Relaxed structures from a DFT study of these cases:
- the reaction Sc* + CO(g) → Sc(CO)* at a top Sc atom (originally bonded to 5 F) on ScF3(100) at its fivefold site
- the reaction Sc(CO)* + 3 F* → Sc vacancy + ScF3(CO)(g) at a top Sc atom (originally bonded to 5 F) on ScF3(100) at its fivefold site
- the reaction Sc* + 3 F* → Sc vacancy + ScF3(g) at a top Sc atom (originally bonded to 5 F) on ScF3(100) at its fivefold site
- the reaction Sc* + 3 F* + CO(g) → Sc vacancy + ScF3(CO)(g) at a top Sc atom (originally bonded to 5 F) on ScF3(100) at its fivefold site
- the etch reaction ScF3(s) + CO(g) → ScF3(CO)(g) of bulk ScF3 (Pm-3m)
- a top Sc atom (originally bonded to 5 F) carrying 1 CO on ScF3(100) at its fivefold site

They can include metastable forms and reference structures, such as a clean host or a free molecule. Learned potentials proposed many of the starting structures, and made any amorphous part.

A slab (CF90OSc30), relaxed in r2SCAN+rVV10 with the first 35 atoms held:
122
Lattice="12.7155 0 0 0 12.7155 0 0 0 32.5" pbc="T T F"
F 8.837 1.39 6.002
F 1.21 3.934 6.002
F 6.298 6.477 6
F 11.379 9.02 6.001
F 3.749 11.561 6.002
Sc 8.912 1.263 7.825
Sc 1.282 3.806 7.824
Sc 6.368 6.349 7.822
Sc 11.455 8.892 7.823
Sc 3.825 11.435 7.824
F 10.866 0.598 7.906
F 0.639 1.844 7.917
F 3.237 3.141 7.907
F 5.725 4.387 7.915
F 8.323 5.684 7.906
F 10.812 6.931 7.918
F 0.694 8.227 7.903
F 3.183 9.474 7.919
F 5.78 10.771 7.904
F 8.268 12.017 7.918
F 4.487 0.663 8.087
F 6.963 1.904 8.101
F 9.573 3.205 8.089
F 12.049 4.447 8.099
F 1.943 5.748 8.091
F 4.419 6.989 8.096
F 7.029 8.292 8.088
F 9.506 9.533 8.1
F 12.117 10.835 8.087
F 1.877 12.076 8.102
Sc 0.005 0.001 8.293
Sc 5.091 2.544 8.293
Sc 10.177 5.087 8.293
Sc 2.548 7.63 8.292
Sc 7.634 10.173 8.293
F 8.986 1.133 9.983
F 1.349 3.689 9.973
F 6.425 6.22 9.973
F 11.521 8.778 9.97
F 3.906 11.315 9.974
F 12.618 0.143 10.207
F 5 2.695 10.206
F 10.101 5.236 10.206
F 2.475 7.769 10.208
F 7.549 10.336 10.206
Sc 8.909 1.259 11.946
F 6.976 1.865 11.948
Sc 1.283 3.802 11.926
Sc 6.368 6.349 11.926
F 6.968 8.274 11.938
Sc 11.448 8.887 11.923
Sc 3.819 11.435 11.927
F 1.894 12.038 11.93
F 4.426 0.644 12.001
F 9.527 3.187 11.966
F 12.074 4.414 11.987
F 1.887 5.729 11.994
F 4.44 6.952 12
F 9.523 9.498 11.98
F 12.055 10.812 12.003
F 0.677 1.892 12.199
F 3.191 3.202 12.216
F 5.765 4.442 12.224
F 8.276 5.743 12.214
F 10.849 6.978 12.194
F 0.644 8.288 12.208
F 3.221 9.523 12.21
F 5.726 10.835 12.236
F 8.305 12.06 12.241
F 10.821 0.651 12.254
Sc 5.1 2.533 12.265
Sc 10.181 5.07 12.266
Sc 2.55 7.618 12.269
Sc 7.631 10.157 12.262
Sc 0.011 12.701 12.263
F 8.776 1.488 13.977
F 1.197 3.946 13.992
F 6.311 6.549 13.994
F 11.359 9.018 13.987
F 3.68 11.6 13.994
F 5.164 2.417 14.22
F 10.253 4.964 14.221
F 2.6 7.492 14.223
F 7.656 9.922 14.209
F 0.192 12.551 14.21
F 10.808 0.604 15.839
F 8.287 12.06 15.847
Sc 8.914 1.241 15.91
Sc 1.283 3.808 15.905
Sc 6.369 6.372 15.907
Sc 11.438 8.884 15.9
Sc 3.793 11.45 15.907
F 0.694 1.919 16.125
F 3.158 3.179 16.096
F 5.769 4.487 16.103
F 8.24 5.727 16.091
F 10.844 7.004 16.129
F 0.594 8.244 16.104
F 3.187 9.565 16.084
F 5.66 10.786 16.101
F 4.443 0.574 16.272
F 7.045 1.844 16.279
F 9.556 3.1 16.258
F 12.144 4.4 16.296
F 1.91 5.651 16.297
F 4.504 6.956 16.268
F 9.58 9.48 16.28
Sc 7.63 10.173 16.328
F 12.085 10.728 16.263
Sc 12.705 12.699 16.33
Sc 5.112 2.534 16.36
Sc 10.182 5.053 16.366
Sc 2.547 7.616 16.366
F 6.984 8.205 16.397
F 1.954 12.039 16.406
F 12.334 0.168 18.123
F 7.683 10.578 18.122
F 5.049 2.655 18.186
F 10.091 5.151 18.192
F 2.498 7.764 18.189
C 9.171 0.745 18.38
O 9.293 0.502 19.464

A slab (CF90OSc30), relaxed in r2SCAN+rVV10 with the first 35 atoms held:
122
Lattice="12.7155 0 0 0 12.7155 0 0 0 32.5" pbc="T T F"
F 8.837 1.39 6.002
F 1.21 3.934 6.002
F 6.298 6.477 6
F 11.379 9.02 6.001
F 3.749 11.561 6.002
Sc 8.912 1.263 7.825
Sc 1.282 3.806 7.824
Sc 6.368 6.349 7.822
Sc 11.455 8.892 7.823
Sc 3.825 11.435 7.824
F 10.866 0.598 7.906
F 0.639 1.844 7.917
F 3.237 3.141 7.907
F 5.725 4.387 7.915
F 8.323 5.684 7.906
F 10.812 6.931 7.918
F 0.694 8.227 7.903
F 3.183 9.474 7.919
F 5.78 10.771 7.904
F 8.268 12.017 7.918
F 4.487 0.663 8.087
F 6.963 1.904 8.101
F 9.573 3.205 8.089
F 12.049 4.447 8.099
F 1.943 5.748 8.091
F 4.419 6.989 8.096
F 7.029 8.292 8.088
F 9.506 9.533 8.1
F 12.117 10.835 8.087
F 1.877 12.076 8.102
Sc 0.005 0.001 8.293
Sc 5.091 2.544 8.293
Sc 10.177 5.087 8.293
Sc 2.548 7.63 8.292
Sc 7.634 10.173 8.293
F 8.99 1.143 9.992
F 1.363 3.695 9.984
F 6.419 6.247 9.981
F 11.507 8.793 9.973
F 3.884 11.285 9.977
F 12.619 0.142 10.21
F 4.965 2.713 10.193
F 10.115 5.198 10.208
F 2.492 7.783 10.208
F 7.561 10.349 10.204
F 4.409 0.664 11.84
F 6.974 1.864 11.939
Sc 1.29 3.814 11.936
F 6.959 8.29 11.888
Sc 11.446 8.889 11.928
Sc 3.823 11.455 11.927
Sc 8.906 1.247 11.955
F 9.521 3.172 12.029
F 12.081 4.404 12.004
F 1.878 5.744 12.008
Sc 6.37 6.355 11.957
F 4.429 6.945 12.032
F 9.52 9.49 12.014
F 12.041 10.822 12.026
F 1.89 12.035 11.959
F 5.782 4.42 12.112
F 0.691 1.899 12.202
Sc 5.098 2.533 12.214
F 8.287 5.74 12.198
F 10.859 6.972 12.181
F 0.647 8.309 12.172
F 3.229 9.547 12.248
F 5.728 10.861 12.233
F 8.317 12.046 12.219
F 10.822 0.665 12.273
F 3.204 3.225 12.258
Sc 10.181 5.067 12.266
Sc 2.553 7.639 12.265
Sc 7.622 10.149 12.26
Sc 0.01 12.709 12.264
F 8.695 1.375 14.005
F 1.236 3.949 14.017
F 6.379 6.635 13.984
F 11.386 8.979 14.002
F 3.749 11.751 14.008
F 5.06 2.004 14.142
F 10.273 4.955 14.218
F 2.53 7.557 14.221
F 7.619 9.931 14.212
F 0.189 12.577 14.216
F 5.597 4.35 14.796
F 10.766 0.542 15.833
Sc 8.867 1.147 15.933
Sc 1.272 3.853 15.929
Sc 6.232 6.038 15.869
Sc 11.413 8.857 15.916
Sc 3.835 11.6 15.925
Sc 5.184 2.781 16.004
F 8.151 5.488 16.032
F 8.206 11.986 16.041
F 0.714 1.944 16.136
F 10.794 6.972 16.14
F 3.194 9.684 16.055
F 5.648 10.827 16.133
F 9.568 3.007 16.232
F 3.211 3.262 16.201
F 4.412 6.808 16.154
F 0.573 8.252 16.178
F 7.003 1.941 16.291
F 12.123 4.381 16.292
Sc 10.128 4.996 16.343
F 1.853 5.708 16.314
Sc 2.565 7.694 16.342
F 6.896 7.979 16.313
F 9.541 9.431 16.262
Sc 7.538 9.959 16.334
F 12.067 10.723 16.262
Sc 12.695 12.705 16.317
F 4.476 0.764 16.414
F 1.971 12.124 16.411
F 5.725 4.387 17.152
F 12.323 0.201 18.111
F 10.06 5.076 18.174
F 2.618 7.842 18.166
F 7.561 10.23 18.15
C 9.254 0.79 18.411
O 9.433 0.594 19.497

A slab (CF90OSc30), relaxed in r2SCAN+rVV10 with the first 35 atoms held:
122
Lattice="12.7155 0 0 0 12.7155 0 0 0 32.5" pbc="T T F"
F 8.837 1.39 6.002
F 1.21 3.934 6.002
F 6.298 6.477 6
F 11.379 9.02 6.001
F 3.749 11.561 6.002
Sc 8.912 1.263 7.825
Sc 1.282 3.806 7.824
Sc 6.368 6.349 7.822
Sc 11.455 8.892 7.823
Sc 3.825 11.435 7.824
F 10.866 0.598 7.906
F 0.639 1.844 7.917
F 3.237 3.141 7.907
F 5.725 4.387 7.915
F 8.323 5.684 7.906
F 10.812 6.931 7.918
F 0.694 8.227 7.903
F 3.183 9.474 7.919
F 5.78 10.771 7.904
F 8.268 12.017 7.918
F 4.487 0.663 8.087
F 6.963 1.904 8.101
F 9.573 3.205 8.089
F 12.049 4.447 8.099
F 1.943 5.748 8.091
F 4.419 6.989 8.096
F 7.029 8.292 8.088
F 9.506 9.533 8.1
F 12.117 10.835 8.087
F 1.877 12.076 8.102
Sc 0.005 0.001 8.293
Sc 5.091 2.544 8.293
Sc 10.177 5.087 8.293
Sc 2.548 7.63 8.292
Sc 7.634 10.173 8.293
F 9.025 1.15 9.982
F 1.284 3.724 9.968
F 6.464 6.327 9.962
F 11.528 8.798 9.976
F 3.883 11.268 9.966
F 12.62 0.141 10.211
F 5.027 2.626 10.201
F 10.121 5.196 10.214
F 2.474 7.781 10.211
F 7.531 10.267 10.213
F 4.544 0.613 11.846
Sc 8.896 1.26 11.938
F 6.981 1.846 11.89
Sc 1.303 3.828 11.916
F 5.639 4.48 11.935
Sc 6.355 6.331 11.911
Sc 11.452 8.903 11.926
Sc 3.835 11.468 11.909
F 3.21 3.259 12.039
F 1.895 5.762 12.021
F 4.458 7.038 12.02
F 9.535 9.526 11.986
F 12.088 10.821 12.041
F 1.917 12.105 11.96
F 9.55 3.175 12.053
F 12.091 4.452 12.077
F 7.007 8.245 12.093
F 0.657 1.93 12.203
F 8.258 5.705 12.206
F 10.819 6.998 12.172
F 0.635 8.288 12.228
F 3.174 9.572 12.231
F 5.718 10.789 12.248
F 8.292 12.056 12.18
Sc 0.016 0.016 12.262
F 10.815 0.645 12.269
Sc 5.104 2.537 12.301
Sc 10.179 5.079 12.271
Sc 2.556 7.655 12.269
Sc 7.631 10.154 12.268
F 8.711 1.361 13.999
F 1.37 3.921 14.006
F 6.241 6.298 14.006
F 11.342 9.001 14.005
F 3.741 11.658 13.996
F 4.133 1.88 14.063
F 6.128 3.133 14.057
F 10.243 5.042 14.237
F 2.62 7.54 14.236
F 7.717 10.045 14.232
F 0.177 12.606 14.222
Sc 5.126 2.525 15.668
F 10.792 0.65 15.891
Sc 8.882 1.253 15.928
Sc 1.354 3.831 15.913
Sc 6.355 6.282 15.916
Sc 11.449 8.906 15.913
Sc 3.826 11.527 15.9
F 0.612 8.28 16.115
F 3.221 9.637 16.111
F 5.684 10.839 16.084
F 8.287 12.071 16.102
F 0.754 1.951 16.165
F 9.523 3.121 16.199
F 3.268 3.233 16.241
F 12.189 4.406 16.231
F 8.23 5.674 16.164
F 10.858 7.023 16.2
F 6.993 8.146 16.24
Sc 0 0.019 16.322
F 6.955 1.838 16.292
F 5.692 4.414 16.341
F 1.945 5.687 16.298
F 4.52 6.955 16.287
F 9.595 9.495 16.328
Sc 7.622 10.128 16.346
F 12.101 10.759 16.252
F 4.529 0.656 16.368
Sc 10.212 5.058 16.355
Sc 2.576 7.671 16.358
F 1.985 12.11 16.393
F 12.385 0.176 18.13
F 10.16 5.046 18.192
F 2.511 7.788 18.186
F 7.521 10.281 18.176
C 9.275 1.02 18.428
O 9.485 0.883 19.518

A slab (CF90OSc30), relaxed in r2SCAN+rVV10 with the first 35 atoms held:
122
Lattice="12.7155 0 0 0 12.7155 0 0 0 32.5" pbc="T T F"
F 8.837 1.39 6.002
F 1.21 3.934 6.002
F 6.298 6.477 6
F 11.379 9.02 6.001
F 3.749 11.561 6.002
Sc 8.912 1.263 7.825
Sc 1.282 3.806 7.824
Sc 6.368 6.349 7.822
Sc 11.455 8.892 7.823
Sc 3.825 11.435 7.824
F 10.866 0.598 7.906
F 0.639 1.844 7.917
F 3.237 3.141 7.907
F 5.725 4.387 7.915
F 8.323 5.684 7.906
F 10.812 6.931 7.918
F 0.694 8.227 7.903
F 3.183 9.474 7.919
F 5.78 10.771 7.904
F 8.268 12.017 7.918
F 4.487 0.663 8.087
F 6.963 1.904 8.101
F 9.573 3.205 8.089
F 12.049 4.447 8.099
F 1.943 5.748 8.091
F 4.419 6.989 8.096
F 7.029 8.292 8.088
F 9.506 9.533 8.1
F 12.117 10.835 8.087
F 1.877 12.076 8.102
Sc 0.005 0.001 8.293
Sc 5.091 2.544 8.293
Sc 10.177 5.087 8.293
Sc 2.548 7.63 8.292
Sc 7.634 10.173 8.293
F 8.957 1.158 9.994
F 1.335 3.7 9.985
F 6.413 6.232 9.977
F 11.512 8.791 9.978
F 3.93 11.314 9.974
F 12.63 0.155 10.195
F 4.996 2.69 10.203
F 10.128 5.226 10.208
F 2.474 7.744 10.212
F 7.536 10.321 10.207
F 1.881 12.037 11.815
F 6.964 1.864 11.939
Sc 1.285 3.802 11.939
Sc 6.364 6.351 11.932
Sc 11.434 8.89 11.93
Sc 3.801 11.443 11.923
F 4.408 0.648 12.022
Sc 8.903 1.263 11.98
F 9.522 3.196 11.998
F 12.082 4.415 12.038
F 1.874 5.732 12.048
F 4.431 6.95 12.037
F 6.945 8.281 11.96
F 9.507 9.489 12
F 12.036 10.819 12.024
F 10.832 0.652 12.131
F 0.672 1.891 12.216
F 3.195 3.209 12.182
F 5.765 4.445 12.214
F 8.279 5.757 12.193
F 10.85 6.982 12.196
F 0.635 8.301 12.203
F 3.213 9.527 12.191
F 8.306 12.052 12.224
Sc 0.008 12.704 12.222
Sc 5.102 2.534 12.257
Sc 10.18 5.072 12.27
Sc 2.541 7.627 12.275
Sc 7.613 10.167 12.263
F 5.708 10.849 12.256
F 8.739 1.452 13.992
F 1.283 3.86 14.023
F 6.345 6.514 14.006
F 11.358 9.026 14.009
F 3.565 11.6 13.997
F 0.484 12.444 14.14
F 5.139 2.437 14.213
F 10.261 5.001 14.226
F 2.575 7.564 14.237
F 7.636 9.956 14.214
F 10.953 0.598 14.849
Sc 9.224 1.142 15.92
Sc 1.376 3.784 15.936
Sc 6.396 6.364 15.92
Sc 11.405 8.896 15.921
Sc 3.679 11.502 15.915
F 8.485 11.998 15.906
Sc 12.507 0.053 16.02
F 5.587 10.84 16.049
F 7.208 1.803 16.106
F 5.795 4.48 16.135
F 8.27 5.709 16.13
F 10.867 7.006 16.144
F 0.637 1.904 16.182
F 9.75 3.049 16.208
F 3.228 3.137 16.23
F 1.962 5.652 16.247
F 4.519 6.98 16.247
F 0.578 8.302 16.171
F 3.127 9.611 16.172
F 4.414 0.588 16.261
Sc 5.289 2.475 16.331
F 12.234 4.427 16.289
F 9.544 9.45 16.323
Sc 7.576 10.202 16.32
F 12.008 10.804 16.256
Sc 10.24 5.032 16.359
Sc 2.55 7.632 16.372
F 6.984 8.214 16.377
F 1.802 12.109 16.438
F 10.98 0.554 17.207
F 7.528 10.567 18.121
F 5.361 2.495 18.166
F 10.157 5.105 18.188
F 2.506 7.691 18.202
C 8.534 1.019 18.361
O 8.203 0.965 19.429
